Relaxed structures: amorphous Nb71Ti19Ta10 oxide

A learned potential made each cell by melting and quenching, and DFT then relaxed it at 0 K.

A cell of the glass, with its volume free (Nb21O72Ta3Ti6), relaxed in r2SCAN+rVV10:
102
Lattice="11.1186 0 0 0 11.1186 0 0 0 11.1186" pbc="T T T"
O 10.299 4.608 0.028
Nb 3.393 0.776 0.147
O 2.808 6.359 0.351
O 6.68 2.225 0.514
O 9.207 8.441 0.517
O 7.924 4.937 0.737
Nb 3.026 8.19 0.71
O 1.659 0.892 0.834
O 5.06 4.164 1.037
O 1.392 9.055 0.959
O 9.439 2.287 1.249
Nb 6.361 5.686 1.351
O 8.484 11.046 1.365
O 3.526 10.326 1.459
Nb 7.854 9.102 1.635
Nb 9.539 4.243 1.676
O 4.287 1.532 1.819
O 6.849 7.465 1.782
O 2.696 4.036 1.865
Ta 5.786 2.617 2.186
Nb 1.309 10.678 2.241
O 4.026 8.05 2.285
O 0.082 4.721 2.421
O 6.2 10.086 2.412
O 10.704 11.05 2.515
Nb 8.965 1.139 2.946
O 6.865 4.172 2.886
O 8.953 5.724 2.92
O 7.114 1.522 3.091
Ti 1.71 4.778 3.091
O 5.1 5.846 3.067
Nb 4.587 9.972 3.168
O 8.574 8.704 3.388
O 1.951 0.918 3.498
O 9.488 2.991 3.535
O 2.256 6.52 3.622
O 2.041 9.373 3.595
O 4.731 3.157 3.829
O 10.842 7.12 4.017
Nb 4.039 7.004 4.201
Nb 8.827 7.002 4.209
O 4.393 0.328 4.319
Nb 3.278 1.927 4.395
O 1.929 3.506 4.358
O 4.879 8.675 4.529
Nb 6.113 4.759 4.64
O 7.043 6.42 4.629
O 9.378 0.668 4.668
Nb 0.993 8.175 4.791
O 10.953 9.587 5.084
Ti 9.594 3.069 5.42
O 7.846 4.081 5.47
O 4.62 5.754 5.451
O 0.044 1.934 5.811
O 2.705 7.729 5.795
O 10.737 4.354 5.853
O 7.085 10.941 5.92
Ti 10.883 0.074 6.006
O 2.839 2.06 6.148
O 9.138 6.765 6.112
O 5.556 3.463 6.163
Ti 1.314 3.345 6.306
O 2.227 5.008 6.589
O 0.455 7.354 6.611
O 1.463 10.778 6.819
O 8.556 2.294 6.974
Nb 6.976 3.487 7.277
O 9.713 10.944 7.286
Nb 7.829 0.361 7.355
Nb 2.212 6.619 7.448
O 6.772 5.426 7.526
Ta 10.135 6.463 7.681
O 6.273 1.635 7.94
O 4.492 9.953 7.936
O 4.026 6.734 7.979
O 0.963 3.162 8.052
Nb 2.596 10.105 8.134
O 9.605 4.745 8.401
O 0.742 5.935 8.618
O 2.002 8.464 8.571
O 7.432 9.992 8.573
O 6.199 7.709 8.801
O 9.452 7.76 8.819
Ta 5.487 5.863 8.872
O 6.242 3.787 9.212
O 3.938 4.804 9.439
Nb 5.686 9.373 9.358
Nb 11.014 3.849 9.474
O 2.53 0.034 9.661
O 7.868 1.223 9.722
Nb 6.003 1.956 9.907
O 10.341 2.193 9.908
Ti 8.772 9.094 9.938
O 9.805 10.531 10.136
O 5.181 0.198 10.265
O 4.025 2.425 10.504
O 1.591 3.85 10.525
O 4.188 8.749 10.457
O 5.769 6.202 10.754
Ti 9.221 1.007 10.851
O 7.031 9.305 10.882
Nb 3.206 4.438 11.111

A cell of the glass, with its volume free (Nb21O70Ta3Ti5), relaxed in r2SCAN+rVV10:
99
Lattice="11.2411 0 0 0 11.2411 0 0 0 11.2411" pbc="T T T"
Nb 4.167 1.811 0.034
O 7.891 1.414 0.152
O 8.612 8.084 0.151
Nb 10.42 7.75 0.37
O 2.85 9.583 0.466
Nb 2.769 7.549 0.596
O 2.895 3.118 0.663
O 5.726 2.989 0.761
Nb 6.863 7.704 0.895
Nb 9.827 4.756 0.961
O 8.009 3.972 1.173
O 4.46 0.48 1.274
O 2.709 5.806 1.428
O 0.314 4.394 1.677
Nb 7.316 2.14 1.861
O 9.59 6.299 2.021
Nb 2.157 4.088 2.055
O 5.429 6.955 2.084
O 10.728 8.526 2.054
Nb 3.428 10.244 2.109
O 7.405 0.219 2.302
O 3.102 8.237 2.397
O 7.791 8.34 2.545
O 5.41 9.532 2.454
O 2.004 0.002 2.678
O 8.721 2.386 3.128
O 5.918 2.231 3.22
O 1.492 2.609 3.174
Ti 9.539 8.027 3.442
O 3.445 4.364 3.504
Ta 7.058 10.07 3.471
Nb 4.703 7.807 3.589
Ti 1.43 1.121 4.138
O 3.68 9.642 4.241
O 8.879 9.785 4.158
O 10.749 0.819 4.41
O 3.295 6.883 4.486
O 3.535 1.191 4.582
O 9.071 6.748 4.692
O 6.161 8.622 4.702
O 5.666 6.317 4.769
O 6.315 11.237 4.779
Nb 5.221 1.775 4.908
Ti 9.121 1.978 4.866
O 10.769 8.477 4.967
Nb 4.075 5.178 5.081
O 1.276 10.518 5.107
O 9.922 3.503 5.465
O 7.416 2.093 5.636
O 4.896 3.523 5.61
Nb 10.59 10.344 5.588
O 1.4 2.107 5.876
Nb 2.861 9.663 5.974
O 9.06 0.382 6.101
O 2.49 4.953 6.182
O 11.191 5.969 6.337
Nb 9.596 7.288 6.439
Nb 5.928 7.631 6.396
O 1.848 8.188 6.551
O 4.382 8.751 6.667
O 7.671 7.328 6.775
Nb 7.227 0.408 6.85
O 5.34 1.116 6.916
O 9.39 9.198 6.895
Nb 1.981 3.353 7.027
O 4.817 6.042 7.024
O 6.722 9.795 7.137
Nb 10.06 4.184 7.214
O 2.972 11.036 7.273
O 0.06 10.598 7.353
Ti 1.132 6.833 7.469
O 9.09 5.664 7.631
O 3.311 2.647 8.043
O 9.367 2.767 8.109
O 0.562 3.981 8.07
O 10.986 7.763 8.131
Ta 4.058 0.854 8.485
O 7.551 0.774 8.569
O 2.519 6.165 8.612
O 5.813 7.658 8.602
Nb 10.163 9.873 8.774
Ta 4.362 6.243 8.936
Nb 6.469 9.383 9.118
O 5.011 10.518 9.089
O 8.342 9.451 9.238
O 9.991 0.378 9.486
O 5.252 1.824 9.738
O 7.589 3.532 9.749
O 4.981 4.74 9.767
Nb 8.958 1.977 9.921
O 2.958 0.915 10.093
O 10.833 9.175 10.375
O 4.078 7.3 10.531
O 10.133 5.894 10.794
O 10.046 3.056 10.912
Ti 6.541 4.28 10.87
O 6.166 8.999 11.007
O 6.888 6.115 11.205
O 1.105 7.314 11.183

A cell of the glass, with its volume free (Nb21O72Ta3Ti6), relaxed in r2SCAN+rVV10:
102
Lattice="11.3237 0 0 0 11.3237 0 0 0 11.3237" pbc="T T T"
O 7.292 10.514 0.114
O 2.074 4.494 0.437
O 9.957 0.378 0.528
O 4.81 5.453 0.537
O 7.303 6.734 0.584
Nb 3.038 6.017 0.66
O 0.394 9.665 0.802
Nb 10.813 7.89 0.903
Nb 1.327 2.676 0.983
O 8.998 8.965 0.991
O 7.25 4.257 1.207
O 1.344 7.131 1.236
O 9.853 6.373 1.413
O 1.259 0.799 1.526
Nb 8.67 10.982 1.739
O 8.367 1.564 2.094
O 3.024 2.62 2.165
O 0.24 3.364 2.232
O 5.82 2.353 2.439
Nb 8.166 6.116 2.384
Nb 0.586 10.601 2.4
Ti 7.563 3.036 2.592
O 3.397 6.63 2.554
O 7.102 10.661 2.849
O 10.028 10.661 2.945
O 11.267 8.336 2.987
O 9.062 4.487 3.126
O 4.223 0.061 3.218
O 6.19 5.939 3.212
O 2.102 9.664 3.241
Nb 4.263 1.992 3.341
Nb 1.474 7.311 3.258
O 5.397 8.676 3.388
O 8.383 7.404 3.488
O 0.762 5.711 3.557
Ti 10.758 4.204 3.903
Nb 4.885 7.022 3.857
O 0.837 0.315 4.163
Nb 5.848 10.562 4.247
O 7.367 3.177 4.475
O 10.459 2.588 4.643
O 4.627 3.334 4.743
O 2.693 7.579 4.812
Nb 2.721 10.791 4.779
O 5.932 0.995 4.999
O 2.972 1.391 5.042
O 1.545 3.466 5.008
Ti 0.708 1.849 5.221
O 4.282 10.004 5.385
O 10.552 5.21 5.475
O 6.979 9.782 5.575
O 5.037 6.955 5.763
Nb 6.309 2.768 5.914
Ti 3.129 3.372 6.063
O 3.294 5.111 6.07
O 1.832 10.512 6.393
Nb 2.915 6.941 6.642
O 6.354 4.596 6.734
O 7.566 7.204 6.882
O 0.814 1.776 7.012
O 1.218 6.466 7.085
O 4.743 2.542 7.167
O 9.255 9.335 7.236
O 7.441 2.095 7.318
Nb 10.823 5.419 7.29
Nb 7.407 9.146 7.261
Nb 6.07 6.284 7.451
O 9.239 4.28 7.588
O 3.073 8.644 7.641
O 2.648 3.298 7.948
O 10.028 6.893 7.955
O 5.713 8.388 8.068
O 3.3 0.632 8.249
O 4.132 6.457 8.153
Ta 2.125 10.5 8.336
O 0.632 9.148 8.4
O 7.003 10.652 8.376
Nb 8.584 2.899 8.592
O 0.354 4.253 8.588
O 10.29 2.041 8.675
Nb 1.044 2.497 8.822
Nb 10.263 8.69 8.783
Ta 4.14 2.272 9.029
O 0.836 0.356 9.26
Nb 4.199 8.228 9.325
O 6.427 6.075 9.364
O 8.139 8.346 9.476
O 9.87 10.352 9.629
O 3.211 9.767 9.781
Ti 6.937 0.209 9.925
O 5.381 1.082 9.9
O 8.369 1.311 9.949
O 5.172 3.685 9.933
O 7.882 3.931 9.973
Ti 10.334 0.684 10.118
O 2.587 2.344 10.184
O 10.705 7.661 10.414
O 3.121 7.069 10.453
O 5.553 8.591 10.695
O 0.184 2.38 10.786
Ta 6.38 4.849 10.835
Nb 7.401 8.479 11.108

A cell of the glass, with its volume free (Nb21O70Ta3Ti5), relaxed in r2SCAN+rVV10:
99
Lattice="11.1222 0 0 0 11.1222 0 0 0 11.1222" pbc="T T T"
O 6.317 1.976 0.324
O 8.981 2.662 0.31
O 2.481 7.294 0.418
O 4.479 9.345 0.634
Nb 8.434 9.302 0.603
O 0.474 3.499 0.7
O 1.222 9.664 0.748
Nb 3.85 5.797 0.806
O 6.865 10.292 1.062
O 4.689 4.133 1.171
O 9.46 4.887 1.515
O 9.528 10.115 1.809
O 8.182 7.856 1.942
Ti 5.514 2.706 1.994
O 10.155 1.453 2.241
Ta 10.469 3.289 2.201
O 4.518 6.946 2.239
Nb 5.262 10.202 2.179
O 5.205 0.895 2.435
O 2.559 5.36 2.358
Nb 1.657 9.528 2.579
O 6.951 3.236 2.855
O 3.374 10.117 2.88
O 1.673 7.801 3.2
O 0.85 3.384 3.261
O 6.201 9.163 3.427
Nb 9.719 0.107 3.545
O 4.116 3.033 3.607
Ti 2.549 4.038 3.647
Ti 3.286 6.901 3.565
O 0.427 10.404 3.592
Nb 7.67 7.934 3.758
O 8.046 1.068 3.959
O 9.416 3.795 3.999
O 6.824 6.399 4.167
O 8.806 9.624 4.414
Ti 7.799 2.794 4.47
O 3.283 5.48 4.719
O 10.468 1.171 4.897
O 3.883 8.092 4.892
O 9.055 6.629 5.111
O 0.759 5.445 5.277
O 6.19 3.145 5.396
O 2.349 3.321 5.45
Nb 10.11 5.011 5.538
Nb 4.266 2.805 5.728
O 7.133 8.342 5.836
O 4.003 1.036 5.999
O 8.099 4.522 6.206
O 6.466 0.052 6.254
Nb 7.256 6.27 6.302
O 5.411 6.415 6.271
Nb 7.901 10.032 6.294
O 8.331 2.082 6.454
O 10.551 3.394 6.513
Nb 2.274 5.047 6.645
Ti 10.359 1.607 6.652
Nb 4.261 7.889 6.702
O 9.63 10.787 6.749
O 1.103 1.14 6.937
O 3.933 4.306 6.999
O 2.706 6.888 7.123
O 4.463 9.721 7.076
O 10.263 5.853 7.352
O 5.27 2.405 7.529
Nb 7.129 3.085 7.539
Nb 5.107 0.376 7.675
O 10.224 8.585 7.797
O 7.937 7.043 7.908
O 6.546 4.983 8.106
O 7.9 9.751 8.149
O 1.423 4.442 8.167
O 3.338 0.578 8.541
O 5.414 7.634 8.489
Nb 1.487 0.693 8.644
O 10.331 0.993 8.647
O 6.937 1.298 8.604
Nb 10.016 6.998 8.728
Nb 9.716 10.264 8.754
O 8.203 3.247 9.177
O 0.75 10.115 9.221
O 3.228 8.807 9.407
O 5.508 10.559 9.369
Ta 6.722 6.374 9.519
O 0.632 7.185 9.537
O 1.474 2.173 9.795
O 10.489 4.848 9.877
Nb 5.13 8.905 10.026
Nb 1.119 4.012 10.075
O 8.663 6.415 10.077
O 9.649 8.83 10.265
Nb 7.73 1.624 10.358
Ta 1.687 8.483 10.389
O 8.601 11.035 10.374
O 6.902 8.22 10.487
O 5.01 6.527 10.617
O 2.615 4.852 10.65
O 6.993 4.927 10.829
Nb 8.852 4.55 10.913

A cell of the glass, with its volume free (Nb21O72Ta3Ti6), relaxed in r2SCAN+rVV10:
102
Lattice="11.56 0 0 0 11.56 0 0 0 11.56" pbc="T T T"
O 10.83 6.265 0.021
O 7.474 9.877 0.273
O 2.163 10.884 0.387
O 11.264 10.885 0.381
Nb 7.122 0.71 0.458
O 9.057 0.633 0.714
O 5.237 11.475 0.655
O 0.01 1.832 0.771
O 9.113 7.849 0.8
O 7.096 2.434 0.935
O 8.696 4.783 0.902
Nb 4.942 5.214 0.985
Ti 0.45 3.619 1.103
O 4.439 3.338 1.216
O 5.504 7.096 1.348
Ti 9.784 6.18 1.532
O 4.027 9.585 1.711
O 2.005 3.511 1.864
Ta 7.985 9.046 1.941
Nb 0.822 11.413 1.961
O 11.083 4.637 2.291
Nb 7.949 3.897 2.399
O 7.194 11.513 2.415
O 2.222 0.97 2.508
Ta 3.528 2.415 2.574
O 6.299 4.557 2.576
Ti 5.28 10.998 2.557
O 6.205 9.26 2.697
O 9.296 10.026 2.739
O 3.959 5.875 2.79
Nb 4.541 7.948 2.753
O 10.932 0.57 2.999
O 4.889 1.176 3.006
O 10.68 6.982 2.976
O 0.999 9.894 2.95
O 7.99 7.442 3.052
O 8.559 2.238 3.225
Nb 9.064 0.405 3.292
O 8.913 5.128 3.513
O 2.713 7.952 3.472
O 4.252 10.404 4.086
O 3.578 3.374 4.17
Nb 11.146 5.608 4.188
Ti 3.229 5.154 4.306
O 1.44 5.219 4.361
O 5.173 7.867 4.504
Nb 1.483 8.851 4.587
Nb 8.355 6.928 4.857
O 8.955 0.001 5.044
O 10.82 3.75 5.041
O 0.488 7.459 5.039
O 6.633 10.331 5.411
O 0.415 10.334 5.542
O 6.882 6.088 5.561
O 9.925 6.143 5.598
Nb 5.006 9.56 5.574
O 8.498 8.576 5.702
O 4.051 5.587 5.875
O 2.828 9.139 5.997
Nb 10.552 3.143 6.742
Nb 8.239 10.396 6.655
O 11.299 1.453 6.87
Nb 5.451 6.265 6.961
O 5.395 8.04 7.002
O 2.094 0.053 7.249
Nb 0.198 11.145 7.153
O 8.809 2.915 7.275
O 4.665 10.528 7.25
O 7.618 0.503 7.43
O 9.932 10.519 7.434
Nb 2.977 10.03 7.823
O 11.329 4.302 7.996
O 6.969 5.6 8.017
O 7.441 9.491 8.146
O 0.888 9.793 8.432
O 3.021 8.239 8.567
O 4.452 5.976 8.68
Ta 7.977 1.805 8.771
O 10.541 7.048 9.209
O 6.94 3.274 9.294
O 1.484 6.025 9.438
Nb 11.214 5.307 9.644
O 0.078 0.308 9.684
Nb 7.442 5.129 9.729
O 2.984 10.643 9.743
O 9.548 1.808 9.772
O 9.251 4.821 9.755
Nb 3.133 6.769 9.753
Nb 7.406 9.045 9.976
O 7.165 0.608 10.12
O 7.463 7.217 10.086
O 9.297 9.381 10.111
O 5.492 9.541 10.238
Nb 1.023 10.404 10.393
Ti 10.339 8.004 10.734
O 0.36 4.068 10.891
O 0.461 8.683 10.867
O 3.31 8.252 11.115
Ti 10.5 0.933 11.165
O 6.259 5.042 11.239
Nb 4.027 9.946 11.331
O 3.575 5.672 11.381

A cell of the glass, with its volume free (Nb21O72Ta3Ti6), relaxed in r2SCAN+rVV10:
102
Lattice="11.5606 0 0 0 11.5606 0 0 0 11.5606" pbc="T T T"
O 9.756 8.519 0.079
O 9.229 5.709 0.261
O 0.922 1.068 0.539
O 3.584 0.355 0.626
O 0.123 4.522 0.649
O 1.126 8.09 0.646
O 7.344 9.827 0.668
Ta 9.768 4.005 1.158
O 10.039 11.29 1.183
O 2.629 3.645 1.285
Nb 9.03 9.705 1.32
O 4.938 9.577 1.405
O 7.988 3.189 1.499
Nb 6.223 8.192 1.588
Ti 11.355 0.825 1.916
O 10.617 2.44 1.904
O 5.004 6.637 1.857
Ti 4.63 11.261 1.911
O 6.033 0.878 2.211
O 8.008 8.027 2.267
O 1.255 10.482 2.308
Nb 1.1 8.624 2.399
O 10.589 8.742 2.609
Nb 7.322 2.08 2.83
O 9.67 4.827 2.885
O 2.866 8.185 2.943
O 1.614 1.637 2.996
Nb 2.437 3.472 3.152
O 8.7 1.107 3.419
O 2.781 5.421 3.38
O 8.568 10.199 3.394
O 3.65 11.169 3.42
Nb 4.309 7.012 3.565
O 0.627 7.076 3.605
O 5.637 8.294 3.593
O 11.231 0.205 3.796
Ti 9.313 8.473 3.896
Nb 1.93 0.046 4.045
O 4.054 3.056 3.957
O 1.008 3.999 4.234
O 6.731 3.078 4.302
O 5.33 5.477 4.401
O 8.862 6.892 4.536
Nb 9.624 11.305 4.692
Nb 9.516 5.09 4.773
Nb 1.374 5.893 4.801
O 1.363 9.901 4.935
O 9.614 3.118 5.189
Nb 5.259 3.882 5.3
O 9.97 9.551 5.303
O 3.171 6.836 5.382
O 2.577 0.863 5.528
O 11.074 5.527 5.5
O 8.625 0.65 6.045
O 8.252 5.106 6.218
O 0.884 7.438 6.217
O 11.117 0.704 6.297
O 4.053 2.712 6.518
O 1.908 4.985 6.626
Nb 1.249 9.15 6.635
Ta 9.775 2.079 6.715
O 4.567 5.155 6.822
O 6.38 3.572 6.95
O 4.545 11.055 7.16
O 11.214 3.485 7.308
O 3.05 8.581 7.304
Nb 3.504 0.979 7.362
Nb 3.196 6.431 7.363
O 2.059 10.948 7.465
O 11.408 9.892 7.732
Ti 1.336 3.713 7.906
O 1.682 1.821 7.96
O 8.704 3.025 8.05
Nb 7.671 4.879 7.959
O 6.914 6.588 7.962
Ta 0.322 0.171 8.139
Nb 4.825 3.695 8.323
O 1.801 6.686 8.645
Ti 3.797 9.893 8.571
O 10.53 1.488 8.664
O 4.651 1.912 8.734
O 3.088 4.38 8.76
O 4.471 6.838 8.819
O 9.278 5.242 9.112
O 5.486 9.323 9.078
Ti 10.186 3.461 9.266
O 6.257 4.41 9.324
Nb 6.1 7.604 9.444
O 3.431 11.491 9.427
O 0.485 4.027 9.61
O 8.128 7.792 9.667
O 11.298 7.338 9.914
O 2.619 8.973 9.886
O 0.862 11.428 9.898
Nb 1.592 7.518 10.337
O 2.498 2.561 10.521
Nb 9.536 6.99 10.499
Nb 2.303 0.778 10.862
O 9.705 3.158 10.91
O 2.391 5.928 11.124
Nb 1.683 4.22 11.292
O 6.11 7.45 11.305
